Relaxed structures: amorphous Al44Si39Ge17 oxide

A learned potential made each cell by melting and quenching, and DFT then relaxed it at 0 K.

A cell of the glass, with its volume free (Al16Ge6O64Si14), relaxed in r2SCAN+rVV10:
100
Lattice="10.7381 0 0 0 10.7381 0 0 0 10.7381" pbc="T T T"
O 9.752 4.432 0.229
O 3.268 6.145 0.175
Si 5.324 10.379 0.339
O 4.995 1.287 0.375
O 9.125 8.851 0.545
O 1.323 9.014 0.486
Si 8.514 5.136 0.865
O 3.996 9.63 0.898
O 4.828 3.57 1.032
O 1.436 4.193 1.053
O 6.647 10.254 1.23
Al 2.204 5.765 1.416
O 7.492 4.017 1.515
O 2.568 2 1.622
Ge 8.196 9.587 1.754
Al 4.244 1.961 1.919
O 0.859 6.697 1.881
O 10.712 2.241 2.141
Si 6.034 3.885 2.133
O 8.984 6.103 2.099
Si 1.429 2.961 2.153
O 9.107 0.149 2.522
Si 10.314 6.715 2.788
O 5.631 5.254 2.861
O 1.102 0.027 3.02
Si 10.455 0.898 3.005
O 5.732 2.489 2.972
O 7.469 8.568 3.042
O 3.052 5.74 3.071
O 4.006 0.869 3.345
O 4.803 7.733 3.276
O 10.031 8.096 3.534
O 1.707 3.552 3.624
Si 4.561 6.206 3.6
Ge 2.514 0.225 4.021
Al 5.949 8.747 4.048
O 0.023 5.671 4.113
Al 5.608 1.203 4.325
Al 1.785 5.137 4.265
Al 8.558 8.223 4.428
O 10.222 1.373 4.558
O 5.719 10.29 4.594
O 2.689 9.423 4.826
O 7.352 1.711 5.046
O 8.477 6.453 5.036
O 4.868 6.019 5.232
O 8.415 9.823 5.235
O 2.2 1.384 5.343
O 6.679 4.345 5.278
Al 8.849 0.774 5.535
Si 9.801 5.618 5.507
O 6.756 7.956 5.531
O 2.225 5.813 5.726
O 5.059 2.169 5.815
O 9.391 4.086 5.771
Al 6.753 6.044 5.789
Si 6.575 2.909 5.931
Al 0.564 1.326 6.208
O 10.577 10.474 6.365
Al 3.623 6.333 6.493
Ge 2.851 9.195 6.559
Al 7.602 9.129 6.675
O 10.506 6.251 6.764
O 4.023 7.981 6.834
Al 3.305 1.838 6.851
O 9.647 1.889 6.91
O 3.058 3.587 7.098
O 3.798 10.689 7.085
Si 8.986 3.363 7.204
O 7.4 2.965 7.326
O 1.331 8.655 7.253
O 6.765 10.5 7.297
O 9.106 8.622 7.448
O 6.955 6.021 7.536
Si 10.57 9.334 7.508
O 1.617 1.455 7.652
Ge 5.293 0.102 8.102
O 3.421 5.822 8.287
O 9.435 4.329 8.383
Al 10.478 5.799 8.444
O 4.807 1.773 8.453
Si 2.672 4.297 8.467
O 1.148 4.659 8.953
O 0.006 10 9.03
Al 1.114 0.781 9.219
Ge 6.6 5.661 9.189
O 6.026 4.005 9.389
O 10.589 7.148 9.475
O 3.188 8.321 9.474
Si 3.821 6.863 9.617
O 5.414 6.897 9.58
O 5.555 9.932 9.552
O 3.229 3.46 9.728
O 2.609 0.098 9.781
Ge 4.854 2.853 9.98
O 0.355 2.016 10.074
Al 0.379 3.669 10.333
Al 10.593 8.627 10.35
O 7.735 5.998 10.463
Si 2.709 9.454 10.582

A cell of the glass, with its volume free (Al16Ge6O64Si14), relaxed in r2SCAN+rVV10:
100
Lattice="10.9335 0 0 0 10.9335 0 0 0 10.9335" pbc="T T T"
O 8.034 6.014 0.033
O 4.113 0.273 0.138
O 8.928 8.785 0.199
O 1.692 9.728 0.235
O 7.862 3.349 0.313
O 10.408 4.662 0.413
O 0.752 7.001 0.45
Al 5.7 10.353 0.368
Si 0.863 5.377 0.606
O 5.186 6.053 0.702
O 4.904 8.835 0.919
Al 2.523 0.022 1.137
Al 8.809 4.656 1.093
Ge 8.275 7.461 1.074
O 7.168 10.625 1.226
O 1.367 1.174 1.751
O 1.573 5.196 2.074
O 9.401 6.58 2.13
O 6.84 7.554 2.089
O 6.993 4.793 2.251
O 3.42 7.219 2.345
Ge 5.822 6.04 2.506
Ge 8.032 0.406 2.555
O 9.798 0.589 2.602
O 9.18 3.835 2.618
Al 4.136 8.779 2.625
O 3.265 10.293 2.599
O 7.12 1.78 2.893
O 4.138 4.771 2.872
Si 2.834 5.793 2.881
Si 0.346 1.205 3.002
Al 7.518 3.404 3.213
O 3.698 1.94 3.74
Al 9.838 6.987 3.733
O 10.267 8.768 3.79
O 7.759 10.083 3.772
O 0.264 2.563 3.867
Al 3.041 0.405 4.04
O 1.111 0.143 4.094
Al 4.347 3.467 4.143
Al 10.054 3.812 4.109
O 4.936 8.98 4.123
O 5.624 6.376 4.226
O 2.285 5.975 4.372
O 6.119 3.589 4.466
Si 8.816 9.195 4.52
O 10.349 5.566 4.719
O 8.396 7.608 4.693
O 8.493 3.43 4.906
Al 0.458 9.692 5.048
O 1.544 8.365 5.056
Ge 5.184 7.736 5.302
Si 2.218 7.024 5.607
O 3.382 10.675 5.635
Si 7.149 3.882 5.713
O 3.746 4.037 5.671
O 9.523 9.97 5.77
O 7.209 5.356 6.246
O 3.71 7.299 6.188
Al 7.818 6.937 6.29
Si 10.588 5.767 6.449
O 6.466 8.023 6.45
O 1.147 6.328 6.633
O 2.281 2.06 6.748
O 0.81 10.361 6.725
Ge 2.362 0.334 6.86
O 10.425 4.23 6.923
O 6.884 2.923 6.962
Si 3.269 3.347 6.998
O 9.447 6.772 6.951
O 9.992 1.619 7.098
Al 9.187 0.097 7.197
O 7.457 0.13 7.393
O 4.543 2.813 7.891
Si 10.214 2.964 7.943
O 2.482 4.274 8.049
Si 6.032 3.204 8.294
O 4.802 0.286 8.37
Si 6.379 0.307 8.526
Al 0.606 9.917 8.473
O 2.205 10.91 8.632
O 9.776 10.187 8.698
O 8.883 3.205 8.852
O 0.981 8.319 8.897
O 0.488 2.897 9.005
O 6.193 4.53 9.121
O 6.652 1.914 9.262
Si 1.922 3.553 9.407
Al 3.549 0.854 9.478
O 5.913 7.402 9.764
O 6.757 10.246 9.779
O 2.85 2.348 9.926
Si 8.214 2.381 10.069
Al 6.457 5.787 10.231
O 3.285 7.49 10.24
Al 8.617 10.203 10.185
O 8.856 0.978 10.424
O 1.896 4.751 10.469
Ge 1.671 8.134 10.461
Si 4.74 7.495 10.862

A cell of the glass, with its volume free (Al16Ge6O64Si14), relaxed in r2SCAN+rVV10:
100
Lattice="10.9808 0 0 0 10.9808 0 0 0 10.9808" pbc="T T T"
Si 2.479 2.985 0.001
Al 0.323 10.288 0.151
O 1.159 8.68 0.256
O 8.355 2.948 0.49
O 1.019 3.317 0.635
O 8.325 0.22 0.734
O 6.072 5.798 0.837
O 1.751 6.282 0.829
Al 0.074 7.387 0.836
O 8.788 5.619 0.937
O 3.172 1.921 1.021
O 6.532 8.483 1.14
O 3.706 9.749 1.105
O 9.554 8.303 1.175
Al 2.617 0.303 1.412
O 0.702 0.252 1.607
Si 7.37 5.535 1.706
O 5.876 0.136 1.957
Si 8.505 3.055 2.05
Al 5.241 9.504 1.975
Si 7.463 0.189 2.054
Ge 8.173 8.361 2.229
Al 0.761 3.266 2.336
O 7.494 4.199 2.63
Ge 1.954 6.094 2.606
O 9.978 3.163 2.693
O 0.31 6.852 2.659
O 7.763 1.7 2.813
O 7.56 6.733 2.852
O 1.885 4.467 2.991
O 7.94 9.911 2.978
O 3.265 7.011 3.167
O 2.623 10.977 3.175
O 0.518 9.245 3.36
Al 0.578 10.974 3.408
O 5.181 8.697 3.503
O 1.043 2.369 3.848
Si 10.889 7.941 3.934
O 10.079 0.591 4.046
O 9.262 7.871 4.021
Si 4.098 7.845 4.313
Al 8.464 6.298 4.419
Ge 7.344 1.999 4.628
Al 10.286 2.188 4.578
O 5.882 2.956 4.673
Si 2.938 10.488 4.685
O 9.798 5.32 4.933
O 3.098 8.918 5.002
O 4.217 0.312 5.224
O 6.874 0.419 5.205
O 8.739 2.748 5.219
O 1.446 10.908 5.222
Al 1.787 3.129 5.319
O 7.115 5.85 5.306
O 0.593 7.372 5.279
O 4.658 6.826 5.424
O 3.426 2.865 5.733
O 1.501 4.766 5.733
Ge 0.156 5.777 5.939
Si 4.952 3.158 5.999
Si 5.541 0.281 6.122
O 0.395 2.224 6.183
Si 5.843 6.047 6.215
Ge 0.681 0.553 6.709
O 5.267 4.582 6.696
O 5.546 1.832 6.97
O 10.278 10.651 7.148
O 5.552 10.101 7.176
O 6.327 6.935 7.479
O 2.137 0.364 7.638
O 10.817 5.932 7.658
O 8.504 8.55 8.097
Al 10.057 9.372 8.292
O 0.482 8.365 8.396
Si 7.196 7.758 8.545
Al 6.068 1.652 8.768
Si 0.528 6.829 8.805
Al 5.317 10.084 8.919
O 6.927 0.128 9.206
Ge 2.845 0.616 9.196
O 2.013 6.318 9.25
O 3.603 9.64 9.238
O 4.607 0.845 9.271
O 9.132 1.721 9.336
O 6.82 3.043 9.348
O 9.092 4.389 9.342
O 2.399 2.33 9.496
O 6.045 8.54 9.461
Si 8.383 3.049 9.807
O 7.53 6.758 9.812
O 10.002 10.192 9.91
Al 8.522 0.252 10.002
Al 8.977 5.827 10.216
O 10.559 6.653 10.187
Si 2.854 5.978 10.596
O 1.957 10.879 10.574
O 3.958 7.222 10.749
Al 2.912 8.973 10.697
O 3.298 4.447 10.777
Al 5.93 7.29 10.873

A cell of the glass, with its volume free (Al16Ge6O64Si14), relaxed in r2SCAN+rVV10:
100
Lattice="10.8821 0 0 0 10.8821 0 0 0 10.8821" pbc="T T T"
O 4.317 5.551 0.228
O 1.388 6.464 0.215
O 8.002 6.658 0.713
O 5.523 7.987 0.773
O 7.903 9.486 0.832
O 0.416 2.078 0.898
Al 8.167 4.817 0.896
O 9.8 4.217 0.974
O 6.465 4.026 1.112
Al 2.744 5.77 1.104
O 2.727 9.662 1.098
Ge 7.139 8.035 1.412
O 2.071 4.327 1.768
O 4.79 0.1 2.251
O 3.148 6.906 2.287
Si 3.245 10.617 2.291
O 2.292 1.043 2.405
Si 0.808 1.657 2.413
Si 6.598 3.706 2.731
O 8.08 4.521 2.761
O 10.637 0.559 3.007
O 6.684 2.16 3.055
O 7.03 7.969 3.131
Si 1.604 4.328 3.291
Al 5.672 0.837 3.548
O 0.748 2.916 3.472
O 5.531 4.468 3.606
Al 3.202 7.836 3.648
O 2.925 9.667 3.613
Al 9.496 5.014 3.675
O 0.396 5.444 3.671
O 9.301 6.811 3.772
O 10.52 8.983 4.136
O 2.822 4.481 4.294
Si 10.468 10.549 4.341
Si 7.85 7.338 4.361
Al 0.085 7.264 4.509
O 6.627 10.647 4.517
O 4.381 1.315 4.676
O 1.759 7.816 4.744
O 4.509 7.761 4.767
Al 4.416 4.525 4.872
O 9.162 0.093 5.201
O 7.293 6.124 5.193
Al 2.126 9.536 5.219
O 9.292 4.324 5.256
O 0.894 0.026 5.354
O 8.005 8.544 5.506
Si 7.77 10.204 5.477
Si 4.214 1.721 6.178
O 4.714 5.649 6.195
O 10.532 6.49 6.154
O 4.558 3.293 6.264
Si 4.521 7.3 6.295
Al 10.698 4.293 6.354
O 1.509 4.541 6.538
Al 8.075 5.192 6.479
O 3.141 9.764 6.55
Al 0.977 1.138 6.806
O 2.751 1.441 6.927
O 10.708 2.474 6.899
O 3.032 7.279 7.013
O 7.389 10.183 7.091
O 5.658 7.97 7.194
O 5.102 0.875 7.335
O 6.774 4.45 7.277
Ge 2.382 5.727 7.434
Al 7.309 8.349 7.455
O 7.946 1.905 7.567
O 8.309 6.766 7.643
Ge 5.112 4.328 7.722
O 9.46 4.483 7.686
Ge 10.189 7.049 7.796
O 10.329 8.785 7.755
Al 3.555 10.819 7.792
Al 6.785 0.73 8.06
Ge 9.315 2.75 8.123
O 0.634 0.2 8.19
O 3.552 4.926 8.428
O 1.002 6.369 8.451
Si 10.856 9.831 8.928
O 5.369 3.371 9.193
O 7.686 8.425 9.283
O 3.49 10.581 9.453
O 6.975 0.078 9.64
O 6.012 6.352 9.597
Al 7.912 6.517 9.636
O 9.873 6.557 9.611
O 9.704 2.384 9.773
O 1.066 9.06 9.835
O 9.554 10.234 9.799
O 0.593 4.233 9.925
O 3.618 7.822 9.904
O 7.768 4.756 10.037
Si 0.491 5.859 9.969
Si 8.012 9.84 10.123
Ge 2.735 9.288 10.304
Al 5.919 4.525 10.358
Si 4.847 7.01 10.546
Si 10.594 3.217 10.872

A cell of the glass, with its volume free (Al16Ge6O64Si14), relaxed in r2SCAN+rVV10:
100
Lattice="11.1146 0 0 0 11.1146 0 0 0 11.1146" pbc="T T T"
O 1.315 4.842 0.309
Si 6.08 9.053 0.347
O 9.713 1.764 0.393
Ge 3.58 6.867 0.414
O 4.498 8.432 0.389
O 2.325 10.005 0.892
O 4.593 5.662 1.026
Al 1.007 8.783 1.044
Si 9.683 3.241 1.086
Al 2.091 0.617 1.279
O 2.198 7.431 1.351
O 3.898 1.23 1.484
O 8.238 3.475 1.696
O 6.683 9.64 1.712
Si 1.215 4.332 1.894
O 11.049 3.327 2.005
O 2.722 3.76 2.17
Al 4.099 4.825 2.452
O 5.391 3.558 2.645
O 0.256 8.231 2.588
O 1.297 0.657 2.787
O 0.967 5.58 2.837
O 8.738 8.79 2.949
Ge 4.484 2.072 2.985
Si 7.142 8.997 3.143
Al 7.372 3.596 3.159
Al 1.845 7.003 3.207
O 6.134 7.784 3.327
O 5.894 1.095 3.42
O 3.643 6.244 3.497
Si 10.194 8.759 3.621
O 2.182 9.429 3.825
O 7.141 5.187 3.854
Si 1.154 10.734 3.979
O 10.738 10.211 4.142
O 3.374 2.219 4.265
O 8.438 2.881 4.357
Al 4.993 7.086 4.393
O 6.985 9.956 4.466
Ge 6.067 0.216 4.936
O 10.071 7.759 4.875
O 10.459 5.132 5.047
O 1.389 6.898 5.102
O 3.935 8.142 5.308
Al 3.116 9.711 5.297
O 1.831 0.183 5.395
O 5.718 3.67 5.438
Al 9.282 3.932 5.394
Si 6.615 5.016 5.368
O 4.332 10.992 5.442
Si 10.907 6.557 5.541
Al 3.148 1.332 5.709
O 5.719 6.276 5.743
O 6.596 1.068 6.322
Al 2.669 7.332 6.253
O 7.936 4.745 6.355
Al 5.77 2.537 6.709
O 2.229 9.011 6.747
O 4.019 2.23 6.996
O 1.526 3.211 6.963
O 9.88 3.437 7.05
O 10.814 6.75 7.171
O 3.111 6.118 7.365
Si 0.175 3.209 7.863
Al 3.024 3.387 7.906
Al 8.299 4.025 8.028
O 6.499 3.407 8.079
O 1.992 0.399 8.211
Ge 1.778 9.78 8.258
O 0.099 9.495 8.432
Si 4.09 6.11 8.648
O 5.491 6.856 8.635
Ge 9.886 6.895 8.646
O 4.335 4.424 8.745
O 8.435 5.828 8.735
O 0.011 1.855 8.791
O 0.311 4.448 8.896
O 9.118 8.395 9.107
O 8.555 2.728 9.192
O 2.536 2.755 9.41
O 2.818 9.031 9.404
Si 5.753 3.773 9.514
Si 2.043 1.27 9.636
Al 6.915 6.555 9.631
O 9.303 10.958 9.615
Si 10.138 9.572 9.663
Ge 9.646 1.552 9.793
O 3.136 6.461 9.91
O 10.945 6.609 10.022
O 3.448 0.471 10.187
O 6.509 4.958 10.223
O 5.483 2.476 10.383
Si 0.105 5.044 10.391
O 6.943 7.953 10.708
Al 3.58 9.846 10.716
O 5.451 10.469 10.818
O 1.196 1.13 10.995
Al 4.857 1.056 11.039
O 9.902 4.395 11.049
O 10.885 9.264 11.054

A cell of the glass, with its volume free (Al16Ge7O66Si14), relaxed in r2SCAN+rVV10:
103
Lattice="10.9381 0 0 0 10.9381 0 0 0 10.9381" pbc="T T T"
O 9.653 3.332 0.183
O 10.412 7.499 0.164
O 4.67 2.086 0.272
O 8.255 5.835 0.268
Si 6.79 6.567 0.734
O 2.415 7.21 0.692
O 6.468 8.207 0.873
O 5.241 10.47 1.015
Al 8.483 4.183 1.078
O 9.89 10.323 1.125
O 7.004 3.36 1.299
Si 4.528 0.956 1.424
O 2.937 0.813 1.752
O 1.129 2.938 2.14
O 4.339 6.591 2.087
O 0.831 5.588 2.195
O 6.928 5.922 2.24
Al 2.528 6.397 2.311
Al 5.837 9.265 2.319
Si 8.943 10.718 2.362
O 7.502 9.976 2.496
O 8.81 1.372 2.563
O 5.468 1.507 2.622
Si 6.136 3 2.605
O 9.528 3.906 2.694
Si 0.315 4.182 2.744
Ge 1.839 1.487 2.945
O 4.198 9.276 2.899
O 4.946 4.008 2.988
Ge 5.638 6.442 3.331
Si 8.748 2.624 3.58
O 2.164 7.648 3.572
O 6.383 8.067 3.624
O 9.56 9.967 3.685
O 1.899 10.234 3.737
O 0.339 1.119 3.776
O 7.231 3.059 3.829
O 2.733 5.32 3.788
Si 2.989 9.041 3.893
O 2.917 2.298 4.113
Al 3.698 3.956 4.182
Al 7.793 9.152 4.201
Al 0.252 10.379 4.348
O 0.498 4.273 4.401
O 10.698 6.897 4.436
Al 1.342 6.213 4.541
O 5.424 5.693 4.894
O 9.387 2.444 5.039
O 6.955 10.443 4.998
O 8.597 8.097 5.366
O 3.534 8.941 5.415
Si 10.236 7.918 5.549
Ge 10.842 3.163 5.659
O 0.121 9.288 5.678
Al 2.744 2.132 5.917
O 3.392 3.795 5.958
O 1.067 2.129 6.342
O 1.643 6.187 6.278
O 3.67 0.803 6.382
Si 5.858 5.522 6.517
O 6.176 3.909 6.681
Ge 3.731 10.048 6.747
Ge 6.818 10.64 6.69
O 10.228 4.35 6.818
Al 2.986 5.223 6.928
O 7.105 6.416 6.931
O 7.225 1.384 7.007
O 10.095 7.192 7.041
Al 8.263 7.657 7.2
O 4.508 5.901 7.314
O 8.03 9.518 7.388
O 5.384 9.885 7.359
Si 6.752 2.779 7.694
Al 0.509 6.13 7.758
O 2.589 9.542 7.929
O 1.821 4.744 8.193
Si 9.601 3.938 8.284
O 8.056 3.535 8.359
O 5.687 2.332 8.817
O 10.502 2.708 8.816
O 10.025 5.382 8.987
O 1.255 7.194 8.967
O 3.168 2.779 9.129
O 8.43 7.745 9.066
Al 8.392 9.545 9.119
O 9.967 10.228 9.276
O 3.996 0.263 9.601
Si 4.391 1.837 9.634
Si 2.443 4.161 9.604
Al 3.038 9.751 9.559
O 7.026 10.184 9.865
Al 9.336 6.632 10.042
O 4.208 8.508 10.181
O 3.36 5.247 10.273
Si 0.002 2.744 10.39
O 1.203 3.802 10.562
O 5.721 6.148 10.598
Ge 1.092 7.697 10.584
Al 5.705 9.43 10.58
O 1.455 9.548 10.57
Ge 10.879 10.603 10.647
O 0.556 1.27 10.801
Al 4.075 6.731 10.826
